Relaxed structures from a DFT study of CCHCHCCCHO adsorbed on Rh(211)

They can include metastable forms and reference structures, such as a clean host or a free molecule. Learned potentials proposed many of the starting structures, and made any amorphous part.

A slab (C6H3ORh72), relaxed in rev-vdW-DF2 with the first 36 atoms held:
82
Lattice="10.4379 0 0 -2.0876 10.227 0 0 0 25" pbc="T T F"
Rh 9.394 0.852 6
Rh 7.307 2.557 6
Rh 5.219 4.261 6
Rh 3.131 5.966 6
Rh 1.044 7.67 6
Rh -1.044 9.375 6
Rh 3.479 0 6.778
Rh 1.392 1.704 6.778
Rh -0.696 3.409 6.778
Rh 7.654 5.114 6.778
Rh 5.567 6.818 6.778
Rh 3.479 8.523 6.778
Rh 5.915 0.852 7.556
Rh 3.827 2.557 7.556
Rh 1.74 4.261 7.556
Rh -0.348 5.966 7.556
Rh 8.002 7.67 7.556
Rh 5.915 9.375 7.556
Rh 0 0 8.334
Rh 8.35 1.704 8.334
Rh 6.263 3.409 8.334
Rh 4.175 5.114 8.334
Rh 2.088 6.818 8.334
Rh 0 8.523 8.334
Rh 2.436 0.852 9.112
Rh 0.348 2.557 9.112
Rh 8.698 4.261 9.112
Rh 6.611 5.966 9.112
Rh 4.523 7.67 9.112
Rh 2.436 9.375 9.112
Rh 6.959 0 9.89
Rh 4.871 1.704 9.89
Rh 2.783 3.409 9.89
Rh 0.696 5.114 9.89
Rh -1.392 6.818 9.89
Rh 6.959 8.523 9.89
Rh 9.376 0.837 10.641
Rh 7.298 2.543 10.643
Rh 5.195 4.262 10.622
Rh 3.115 5.95 10.648
Rh 1.044 7.676 10.631
Rh -1.052 9.362 10.64
Rh 1.37 1.67 11.417
Rh 9.714 3.384 11.419
Rh 7.639 5.095 11.401
Rh 5.547 6.793 11.401
Rh 3.465 8.504 11.406
Rh 1.364 10.215 11.43
Rh 5.905 0.832 12.182
Rh 3.828 2.524 12.207
Rh 1.742 4.258 12.176
Rh -0.339 5.967 12.163
Rh 8.01 7.662 12.171
Rh 5.918 9.372 12.175
Rh 0.025 0.016 13.031
Rh 6.221 3.423 12.995
Rh 4.188 5.111 13.014
Rh 2.083 6.812 13.016
Rh -0.003 8.504 12.992
Rh 8.368 1.708 13.233
Rh 0.423 2.601 13.723
Rh 6.592 6.004 13.714
Rh 4.509 7.632 13.7
Rh 2.401 9.335 13.698
Rh 2.45 0.829 13.834
Rh 8.679 4.293 13.835
Rh 2.796 3.413 14.423
Rh 0.67 5.098 14.415
Rh 9.025 6.785 14.413
Rh 6.976 8.48 14.448
Rh 4.924 1.685 14.488
C 7.362 2.964 14.509
Rh 4.763 10.059 14.508
C 9.924 0.14 14.998
C 8.651 0.781 15.054
C 6.86 2.298 15.692
O 1.744 0.271 15.784
C 0.51 0.161 16.01
C 7.664 1.138 16.038
H 6.335 2.863 16.472
H 0.207 0.067 17.072
H 7.656 0.721 17.05

A slab (C6H3ORh72), relaxed in rev-vdW-DF2 with the first 36 atoms held:
82
Lattice="10.4379 0 0 -2.0876 10.227 0 0 0 25" pbc="T T F"
Rh 9.394 0.852 6
Rh 7.307 2.557 6
Rh 5.219 4.261 6
Rh 3.131 5.966 6
Rh 1.044 7.67 6
Rh -1.044 9.375 6
Rh 3.479 0 6.778
Rh 1.392 1.704 6.778
Rh -0.696 3.409 6.778
Rh 7.654 5.114 6.778
Rh 5.567 6.818 6.778
Rh 3.479 8.523 6.778
Rh 5.915 0.852 7.556
Rh 3.827 2.557 7.556
Rh 1.74 4.261 7.556
Rh -0.348 5.966 7.556
Rh 8.002 7.67 7.556
Rh 5.915 9.375 7.556
Rh 0 0 8.334
Rh 8.35 1.704 8.334
Rh 6.263 3.409 8.334
Rh 4.175 5.114 8.334
Rh 2.088 6.818 8.334
Rh 0 8.523 8.334
Rh 2.436 0.852 9.112
Rh 0.348 2.557 9.112
Rh 8.698 4.261 9.112
Rh 6.611 5.966 9.112
Rh 4.523 7.67 9.112
Rh 2.436 9.375 9.112
Rh 6.959 0 9.89
Rh 4.871 1.704 9.89
Rh 2.783 3.409 9.89
Rh 0.696 5.114 9.89
Rh -1.392 6.818 9.89
Rh 6.959 8.523 9.89
Rh 9.394 0.824 10.642
Rh 7.301 2.547 10.612
Rh 5.193 4.269 10.626
Rh 3.129 5.972 10.635
Rh 1.044 7.668 10.641
Rh -1.061 9.369 10.675
Rh 1.363 1.679 11.434
Rh 9.723 3.39 11.411
Rh 7.65 5.11 11.395
Rh 5.564 6.788 11.433
Rh 3.468 8.499 11.415
Rh 1.376 10.207 11.404
Rh 5.916 0.838 12.175
Rh 3.819 2.551 12.185
Rh 1.729 4.259 12.171
Rh -0.354 5.978 12.166
Rh 8.001 7.666 12.206
Rh 5.924 9.344 12.185
Rh 6.227 3.38 12.895
Rh 8.353 1.718 12.954
Rh 4.123 5.12 13.006
Rh 2.082 6.815 13.032
Rh 0.014 8.521 13.029
Rh -2.074 10.197 13.248
Rh 2.521 0.851 13.726
Rh 4.511 7.655 13.722
Rh 2.433 9.371 13.717
Rh 0.366 2.562 13.83
Rh 8.703 4.248 13.791
Rh 6.548 5.873 13.849
Rh 2.776 3.392 14.421
Rh 0.674 5.082 14.414
Rh -1.37 6.786 14.424
Rh 4.944 1.755 14.474
Rh 6.885 8.365 14.499
Rh 4.885 10.224 14.486
C 6.911 4.033 14.639
C 8.413 1.473 14.939
C 9.824 1.216 14.994
C 0.047 0.076 15.568
C 6.469 2.995 15.575
H 1.118 0.15 15.831
C 7.343 1.842 15.817
O 7.734 9.286 16.078
H 5.852 3.319 16.426
H 7.37 1.456 16.845

A slab (C6H3ORh72), relaxed in rev-vdW-DF2 with the first 36 atoms held:
82
Lattice="10.4379 0 0 -2.0876 10.227 0 0 0 25" pbc="T T F"
Rh 9.394 0.852 6
Rh 7.307 2.557 6
Rh 5.219 4.261 6
Rh 3.131 5.966 6
Rh 1.044 7.67 6
Rh -1.044 9.375 6
Rh 3.479 0 6.778
Rh 1.392 1.704 6.778
Rh -0.696 3.409 6.778
Rh 7.654 5.114 6.778
Rh 5.567 6.818 6.778
Rh 3.479 8.523 6.778
Rh 5.915 0.852 7.556
Rh 3.827 2.557 7.556
Rh 1.74 4.261 7.556
Rh -0.348 5.966 7.556
Rh 8.002 7.67 7.556
Rh 5.915 9.375 7.556
Rh 0 0 8.334
Rh 8.35 1.704 8.334
Rh 6.263 3.409 8.334
Rh 4.175 5.114 8.334
Rh 2.088 6.818 8.334
Rh 0 8.523 8.334
Rh 2.436 0.852 9.112
Rh 0.348 2.557 9.112
Rh 8.698 4.261 9.112
Rh 6.611 5.966 9.112
Rh 4.523 7.67 9.112
Rh 2.436 9.375 9.112
Rh 6.959 0 9.89
Rh 4.871 1.704 9.89
Rh 2.783 3.409 9.89
Rh 0.696 5.114 9.89
Rh -1.392 6.818 9.89
Rh 6.959 8.523 9.89
Rh 9.405 0.824 10.645
Rh 7.311 2.545 10.629
Rh 5.197 4.268 10.622
Rh 3.137 5.979 10.628
Rh 1.042 7.666 10.649
Rh -1.056 9.366 10.679
Rh 1.372 1.681 11.416
Rh 9.729 3.4 11.405
Rh 7.649 5.107 11.412
Rh 5.563 6.792 11.432
Rh 3.469 8.5 11.411
Rh 1.375 10.203 11.399
Rh 5.911 0.838 12.178
Rh 3.809 2.558 12.169
Rh 1.739 4.294 12.153
Rh -0.377 5.948 12.183
Rh 7.998 7.664 12.204
Rh 5.92 9.362 12.2
Rh 8.352 1.666 12.937
Rh 6.206 3.388 12.899
Rh 4.124 5.132 13.001
Rh 2.074 6.819 13.038
Rh 0.009 8.519 13.051
Rh 8.354 10.197 13.244
Rh 2.507 0.842 13.712
Rh 0.45 2.589 13.747
Rh 4.498 7.645 13.717
Rh 2.444 9.368 13.716
Rh 6.552 5.884 13.845
Rh 8.65 4.109 13.97
Rh 4.895 1.758 14.449
Rh 2.791 3.406 14.413
Rh 0.663 5.096 14.419
Rh 9.043 6.751 14.423
Rh 6.914 0.052 14.484
Rh 6.874 8.388 14.491
C 6.763 4.086 14.688
C 8.502 2.165 14.94
C 9.771 1.541 14.976
C 10.216 0.272 15.495
C 6.299 3.019 15.586
C 7.293 1.945 15.732
H 0.828 0.186 15.822
O 7.274 9.623 16.019
H 5.658 3.278 16.44
H 7.38 1.438 16.703

A slab (C6H3ORh72), relaxed in rev-vdW-DF2 with the first 36 atoms held:
82
Lattice="10.4379 0 0 -2.0876 10.227 0 0 0 25" pbc="T T F"
Rh 9.394 0.852 6
Rh 7.307 2.557 6
Rh 5.219 4.261 6
Rh 3.131 5.966 6
Rh 1.044 7.67 6
Rh -1.044 9.375 6
Rh 3.479 0 6.778
Rh 1.392 1.704 6.778
Rh -0.696 3.409 6.778
Rh 7.654 5.114 6.778
Rh 5.567 6.818 6.778
Rh 3.479 8.523 6.778
Rh 5.915 0.852 7.556
Rh 3.827 2.557 7.556
Rh 1.74 4.261 7.556
Rh -0.348 5.966 7.556
Rh 8.002 7.67 7.556
Rh 5.915 9.375 7.556
Rh 0 0 8.334
Rh 8.35 1.704 8.334
Rh 6.263 3.409 8.334
Rh 4.175 5.114 8.334
Rh 2.088 6.818 8.334
Rh 0 8.523 8.334
Rh 2.436 0.852 9.112
Rh 0.348 2.557 9.112
Rh 8.698 4.261 9.112
Rh 6.611 5.966 9.112
Rh 4.523 7.67 9.112
Rh 2.436 9.375 9.112
Rh 6.959 0 9.89
Rh 4.871 1.704 9.89
Rh 2.783 3.409 9.89
Rh 0.696 5.114 9.89
Rh -1.392 6.818 9.89
Rh 6.959 8.523 9.89
Rh 9.384 0.84 10.639
Rh 7.304 2.559 10.631
Rh 5.219 4.264 10.639
Rh 3.132 5.951 10.649
Rh 1.043 7.645 10.628
Rh -1.062 9.37 10.602
Rh 1.374 1.691 11.419
Rh 9.738 3.38 11.437
Rh 7.639 5.093 11.416
Rh 5.555 6.798 11.406
Rh 3.462 8.498 11.412
Rh 1.382 10.215 11.403
Rh 5.911 0.87 12.175
Rh 3.817 2.56 12.168
Rh 1.731 4.258 12.191
Rh -0.362 5.936 12.195
Rh 8.007 7.665 12.188
Rh 5.909 9.379 12.175
Rh 0.035 8.484 12.91
Rh 8.306 1.723 12.959
Rh 6.253 3.418 13.038
Rh 4.168 5.109 13.043
Rh -2.079 10.193 12.987
Rh 2.104 6.772 13.175
Rh 8.671 4.26 13.718
Rh 6.633 5.97 13.72
Rh 4.576 7.639 13.723
Rh 2.446 0.818 13.809
Rh 2.463 9.374 13.787
Rh 0.278 2.433 13.915
Rh 4.819 1.69 14.406
Rh 2.732 3.357 14.415
Rh 0.614 4.962 14.444
Rh 4.829 10.211 14.442
C 1.219 7.993 14.475
Rh 6.899 8.558 14.476
Rh -1.33 6.945 14.557
C -0.952 10.016 14.95
C -0.041 0.606 14.988
C 0.344 7.866 15.614
C -0.778 8.771 15.731
C 9.234 0.167 15.788
O 8.094 0.838 15.822
H 0.664 7.302 16.499
H -1.289 8.759 16.703
H 7.381 9.858 16.73

A slab (C6H3ORh72), relaxed in rev-vdW-DF2 with the first 36 atoms held:
82
Lattice="10.4379 0 0 -2.0876 10.227 0 0 0 25" pbc="T T F"
Rh 9.394 0.852 6
Rh 7.307 2.557 6
Rh 5.219 4.261 6
Rh 3.131 5.966 6
Rh 1.044 7.67 6
Rh -1.044 9.375 6
Rh 3.479 0 6.778
Rh 1.392 1.704 6.778
Rh -0.696 3.409 6.778
Rh 7.654 5.114 6.778
Rh 5.567 6.818 6.778
Rh 3.479 8.523 6.778
Rh 5.915 0.852 7.556
Rh 3.827 2.557 7.556
Rh 1.74 4.261 7.556
Rh -0.348 5.966 7.556
Rh 8.002 7.67 7.556
Rh 5.915 9.375 7.556
Rh 0 0 8.334
Rh 8.35 1.704 8.334
Rh 6.263 3.409 8.334
Rh 4.175 5.114 8.334
Rh 2.088 6.818 8.334
Rh 0 8.523 8.334
Rh 2.436 0.852 9.112
Rh 0.348 2.557 9.112
Rh 8.698 4.261 9.112
Rh 6.611 5.966 9.112
Rh 4.523 7.67 9.112
Rh 2.436 9.375 9.112
Rh 6.959 0 9.89
Rh 4.871 1.704 9.89
Rh 2.783 3.409 9.89
Rh 0.696 5.114 9.89
Rh -1.392 6.818 9.89
Rh 6.959 8.523 9.89
Rh 7.301 2.545 10.647
Rh 9.375 0.842 10.655
Rh 5.212 4.251 10.652
Rh 3.125 5.952 10.654
Rh 1.038 7.66 10.65
Rh -1.054 9.367 10.655
Rh 1.365 1.692 11.399
Rh 9.711 3.387 11.421
Rh 7.636 5.087 11.428
Rh 5.561 6.784 11.429
Rh 3.469 8.497 11.4
Rh 1.379 10.215 11.388
Rh 5.91 0.837 12.15
Rh 3.827 2.552 12.18
Rh 1.74 4.261 12.176
Rh -0.349 5.966 12.161
Rh 7.999 7.676 12.184
Rh 5.927 9.357 12.192
Rh 10.422 0.017 13.019
Rh 6.27 3.373 13.045
Rh 4.184 5.089 13.03
Rh 2.086 6.829 13.037
Rh 0.008 8.548 13.021
Rh 8.356 1.738 13.125
Rh 2.411 0.842 13.689
Rh 0.354 2.567 13.712
Rh 4.49 7.621 13.68
Rh 2.403 9.356 13.686
Rh 8.73 4.304 13.827
Rh 6.57 5.965 13.862
Rh 2.752 3.359 14.416
Rh 0.73 5.102 14.416
Rh -1.323 6.845 14.431
Rh 4.826 10.178 14.414
Rh 4.828 1.684 14.463
Rh 6.888 8.579 14.459
C 6.899 1.981 14.606
C 7.579 4.756 15.459
C 7.66 6.135 15.673
C 6.841 2.461 15.965
C 7.083 3.762 16.346
O 6.946 8.208 16.523
H 6.612 1.727 16.749
C 7.383 7.035 16.74
H 6.932 4.04 17.395
H 7.578 6.749 17.79
